Relaxed structures from a DFT study of Co substituting for Ti at the (011) twin boundary in C54 TiSi2

They can include metastable forms and reference structures, such as a clean host or a free molecule. Learned potentials proposed many of the starting structures, and made any amorphous part.

A slab (128 Si and 64 Ti atoms), relaxed in r2SCAN with the first 40 atoms held:
192
Lattice="9.5577 5.9227 0 -9.5577 5.9227 0 0 0 36.36" pbc="T T F"
Si 0.636 0.672 14.702
Si -5.349 3.63 14.705
Si -0.57 3.63 14.705
Si 4.209 3.63 14.705
Si -4.143 6.595 14.702
Si 0.636 6.595 14.702
Si 5.415 6.595 14.702
Si -0.57 9.553 14.705
Si -2.964 2.669 15.547
Si 1.815 2.669 15.547
Si -6.527 5.633 15.548
Si -1.748 5.633 15.548
Si 3.031 5.633 15.548
Si 7.81 5.633 15.548
Si -2.964 8.592 15.547
Si 1.815 8.592 15.547
Ti -0.604 1.732 16.701
Ti -4.108 4.691 16.7
Ti 0.671 4.692 16.7
Ti 5.45 4.691 16.7
Ti -5.383 7.656 16.701
Ti -0.604 7.655 16.701
Ti 4.175 7.655 16.701
Ti 0.671 10.614 16.7
Si -2.963 2.673 17.856
Si 1.816 2.673 17.856
Si -6.526 5.635 17.856
Si -1.747 5.635 17.856
Si 3.032 5.635 17.856
Si 7.811 5.635 17.856
Si -2.963 8.596 17.856
Si 1.816 8.596 17.856
Si 0.637 0.671 18.694
Si -5.348 3.632 18.695
Si -0.569 3.632 18.695
Si 4.21 3.632 18.695
Si -4.142 6.594 18.694
Si 0.637 6.594 18.694
Si 5.416 6.594 18.694
Si -0.569 9.555 18.695
Si -4.951 3.122 6.551
Si 4.139 3.808 6.594
Si -4.125 7.741 6.647
Si 0.29 2.467 6.769
Si -5.311 5.467 6.795
Si -0.559 4.979 6.927
Si 0.587 8.059 6.887
Si -0.523 11.075 6.881
Ti -1.766 7.259 7.742
Ti -6.555 7.449 7.745
Ti 1.876 10.221 7.681
Ti -1.81 1.327 7.756
Ti 1.805 4.222 7.805
Ti 6.553 4.33 7.765
Ti -2.998 4.379 7.796
Ti 3.023 7.328 7.751
Si 0.636 0.477 8.615
Si 0.663 6.335 8.615
Si -0.568 9.344 8.624
Si -4.162 6.401 8.744
Si -5.35 3.396 8.845
Si -0.637 3.361 8.794
Si 5.425 6.361 8.775
Si 4.182 3.45 8.902
Si -2.979 2.417 9.723
Si -6.537 5.401 9.695
Si 3.01 5.41 9.726
Si 7.801 5.391 9.722
Si -2.938 8.353 9.745
Si 1.817 8.367 9.712
Si 1.793 2.411 9.788
Si -1.761 5.393 9.757
Ti -0.557 1.473 10.714
Ti -4.139 4.466 10.739
Ti 0.622 4.466 10.728
Ti 5.433 4.467 10.748
Ti -5.355 7.424 10.723
Ti -0.551 7.407 10.688
Ti 4.206 7.422 10.726
Ti 0.622 10.383 10.691
Si -1.76 3.508 11.685
Si 3.012 3.529 11.695
Si -7.735 6.483 11.677
Si -2.948 6.498 11.687
Si 1.821 6.491 11.683
Si 6.62 6.501 11.672
Si -1.747 9.437 11.682
Si 3.005 9.462 11.669
Si 0.625 2.51 12.724
Si -5.338 5.478 12.725
Si -0.562 5.476 12.726
Si 4.218 5.485 12.722
Si -4.153 8.443 12.722
Si 0.618 8.447 12.706
Si 5.405 8.437 12.726
Si -0.553 11.396 12.716
Ti -1.742 1.59 13.674
Ti -2.966 4.55 13.669
Ti 1.81 4.556 13.675
Ti 6.593 4.552 13.668
Ti -6.524 7.511 13.672
Ti -1.745 7.515 13.676
Ti 3.031 7.518 13.665
Ti 1.81 10.475 13.673
Ti -1.744 1.596 19.729
Ti -2.966 4.556 19.727
Ti 1.812 4.557 19.728
Ti 6.591 4.557 19.727
Ti -6.523 7.518 19.73
Ti -1.744 7.518 19.73
Ti 3.035 7.518 19.729
Ti 1.812 10.48 19.728
Si 0.624 2.53 20.684
Si -5.334 5.488 20.682
Si -0.555 5.488 20.681
Si 4.224 5.488 20.682
Si -4.155 8.453 20.684
Si 0.624 8.453 20.683
Si 5.402 8.452 20.683
Si -0.556 11.411 20.682
Si -1.756 3.541 21.724
Si 3.023 3.542 21.725
Si -7.737 6.497 21.722
Si -2.958 6.497 21.721
Si 1.821 6.497 21.721
Si 6.6 6.497 21.721
Si -1.756 9.464 21.724
Si 3.023 9.464 21.725
Ti -0.562 1.498 22.679
Ti -4.153 4.461 22.681
Ti 0.626 4.461 22.681
Ti 5.405 4.461 22.681
Ti -5.341 7.421 22.678
Ti -0.562 7.421 22.678
Ti 4.217 7.421 22.678
Ti 0.626 10.383 22.681
Si -2.954 2.423 23.635
Si 1.825 2.423 23.635
Si -6.539 5.383 23.639
Si -1.76 5.383 23.639
Si 3.019 5.383 23.639
Si 7.798 5.383 23.639
Si -2.954 8.346 23.635
Si 1.825 8.346 23.635
Si 0.633 0.457 24.668
Si -5.336 3.437 24.684
Si -0.557 3.438 24.684
Si 4.222 3.438 24.684
Si -4.146 6.38 24.668
Si 0.633 6.38 24.668
Si 5.412 6.38 24.668
Si -0.557 9.36 24.684
Ti -1.743 1.41 25.631
Ti -6.522 7.333 25.631
Ti -1.743 7.333 25.63
Ti 3.036 7.333 25.631
Ti -2.955 4.34 25.655
Ti 1.823 4.34 25.655
Ti 6.602 4.34 25.655
Ti 1.824 10.263 25.655
Si 0.665 2.295 26.634
Si -5.355 5.305 26.633
Si -0.576 5.305 26.633
Si 4.202 5.305 26.633
Si -4.114 8.218 26.634
Si 0.665 8.218 26.634
Si 5.443 8.218 26.634
Si -0.576 11.228 26.633
Si -7.723 6.26 27.54
Si -2.944 6.26 27.54
Si 1.834 6.26 27.54
Si 6.613 6.26 27.54
Si -1.721 3.275 27.624
Si 3.058 3.276 27.624
Si -1.721 9.198 27.624
Si 3.058 9.198 27.624
Ti -0.564 1.225 28.611
Ti -4.159 4.275 28.558
Ti 0.62 4.275 28.558
Ti 5.399 4.275 28.558
Ti -5.343 7.148 28.611
Ti -0.564 7.148 28.611
Ti 4.215 7.148 28.611
Ti 0.621 10.198 28.558
Si -3.043 2.279 29.452
Si 1.736 2.279 29.452
Si -3.042 8.201 29.452
Si 1.737 8.201 29.452
Si -7.385 5.941 29.86
Si -2.606 5.941 29.86
Si 2.173 5.941 29.86
Si 6.951 5.942 29.86
